Relaxed point defects in MoTi7N8 (P4/mmm)

Each is one defect in a periodic cell, named by the atoms that it adds and removes. Nearby atoms may have rearranged, and its site needn't be the most stable one. Unless it was free, the lattice is the bulk crystal's, which may come from another functional.

One N vacancy (Mo8N63Ti56), relaxed in r2SCAN:
127
Lattice="0 0 -16.9694 6.0062 -6.0062 16.9694 -6.0062 -6.0062 16.9694" pbc="T T T"
Ti -0.003 -0.003 -12.699
Ti -1.502 -1.502 -10.604
Ti -0.004 -2.999 -8.485
N -1.502 -1.502 -8.485
N 1.502 -1.501 -8.485
N -3.004 -3.004 -6.371
N 0 -3.003 -6.374
N 3.004 -3.003 -6.374
Ti -1.502 -1.502 -6.365
Ti -3 -3 -4.27
Ti -0.001 -3.002 -4.281
Ti -0.003 -0.003 -4.27
N -4.505 -4.505 -4.233
N -1.502 -4.505 -4.237
N 4.505 -4.505 -4.237
N -1.502 -1.502 -4.233
N 1.502 -1.501 -4.237
N -3.008 -3.008 -2.153
N 0.002 -3.005 -2.176
N 3.001 -3.005 -2.176
Ti -4.505 -4.505 -2.061
Ti -1.501 -4.505 -2.1
Ti 1.502 -4.505 -2.113
Ti 4.504 -4.505 -2.1
Ti -1.502 -1.502 -2.088
Ti 1.502 -1.502 -2.1
Mo 0.018 -5.988 0
Mo 2.985 -5.988 0
Mo -5.865 -5.865 0
Mo -3.144 -5.865 0
N -1.526 -4.505 0
N 1.502 -4.505 0
Mo -3.144 -3.144 0
Mo 0.018 -3.021 0
Mo 2.985 -3.021 0
N -1.502 -1.502 0
Ti -4.505 -4.505 2.061
Ti -1.501 -4.505 2.1
Ti 1.502 -4.505 2.113
Ti 4.504 -4.505 2.1
Ti -1.502 -1.502 2.088
Ti 1.502 -1.502 2.1
N -6.002 -6.002 2.153
N -3.008 -6.002 2.153
N 0.002 -6.005 2.176
N 3.001 -6.005 2.176
N -3.008 -3.008 2.153
N 0.002 -3.005 2.176
N 3.001 -3.005 2.176
N -4.505 -4.505 4.233
N -1.502 -4.505 4.237
N 1.502 -4.505 4.242
N 4.505 -4.505 4.237
N -1.502 -1.502 4.233
N 1.502 -1.501 4.237
Ti -3 -6.009 4.27
Ti -0.001 -6.007 4.281
Ti 3.004 -6.007 4.281
Ti -3 -3 4.27
Ti -0.001 -3.002 4.281
Ti -4.505 -7.506 6.363
Ti -1.502 -7.508 6.365
Ti 1.502 -7.51 6.363
N -6.005 -6.005 6.371
N -3.004 -6.005 6.371
N 0 -6.007 6.374
N 3.004 -6.007 6.374
Ti -4.505 -4.505 6.38
Ti -1.504 -4.505 6.363
Ti 1.502 -4.505 6.369
N -3.004 -3.004 6.371
N 0 -3.003 6.374
N 3.004 -3.003 6.374
Ti -2.999 -9.005 8.485
N -1.502 -7.508 8.485
N 1.502 -7.508 8.485
Ti -6.005 -6.005 8.485
Ti -3.005 -6.005 8.485
Ti -0.004 -6.01 8.485
Ti 3.007 -6.01 8.485
N -4.505 -4.505 8.485
N -1.502 -4.505 8.485
N 1.502 -4.505 8.485
N 4.505 -4.505 8.485
Ti -3.005 -3.005 8.485
N 0.001 -9.011 10.599
Ti -4.505 -7.506 10.606
Ti -1.502 -7.508 10.604
Ti 1.502 -7.51 10.606
N -6.005 -6.005 10.599
N -3.004 -6.005 10.599
N 0 -6.007 10.596
N 3.004 -6.007 10.596
Ti -4.505 -4.505 10.589
Ti -1.504 -4.505 10.606
Ti 1.502 -4.505 10.601
Ti -3.002 -9.008 12.689
Ti -0.003 -9.006 12.699
N -1.502 -7.508 12.736
N 1.502 -7.508 12.732
Ti -3 -6.009 12.699
Ti -0.001 -6.007 12.689
Ti 3.004 -6.007 12.689
N 1.502 -4.505 12.727
N 0.004 -9.014 14.817
N -6.002 -6.002 14.817
N -3.008 -6.002 14.817
N 0.002 -6.005 14.794
N 3.001 -6.005 14.794
Ti -1.502 -7.508 14.882
Ti 1.502 -7.507 14.869
N -1.477 -10.511 16.969
Mo 0.141 -9.151 16.969
N -4.505 -7.484 16.969
N -1.502 -7.508 16.969
N 1.502 -7.532 16.969
N 0.004 -9.014 19.122
Ti -1.502 -7.508 19.057
Ti 1.502 -7.507 19.07
Ti -0.003 -9.006 21.24
N -1.502 -7.508 21.202
N 1.502 -7.508 21.207
Ti -3.002 -9.008 21.25
Ti -1.499 -10.511 23.333
N 0.001 -9.011 23.34
Ti 0.002 -9.011 25.454
Ti -1.499 -10.511 27.575
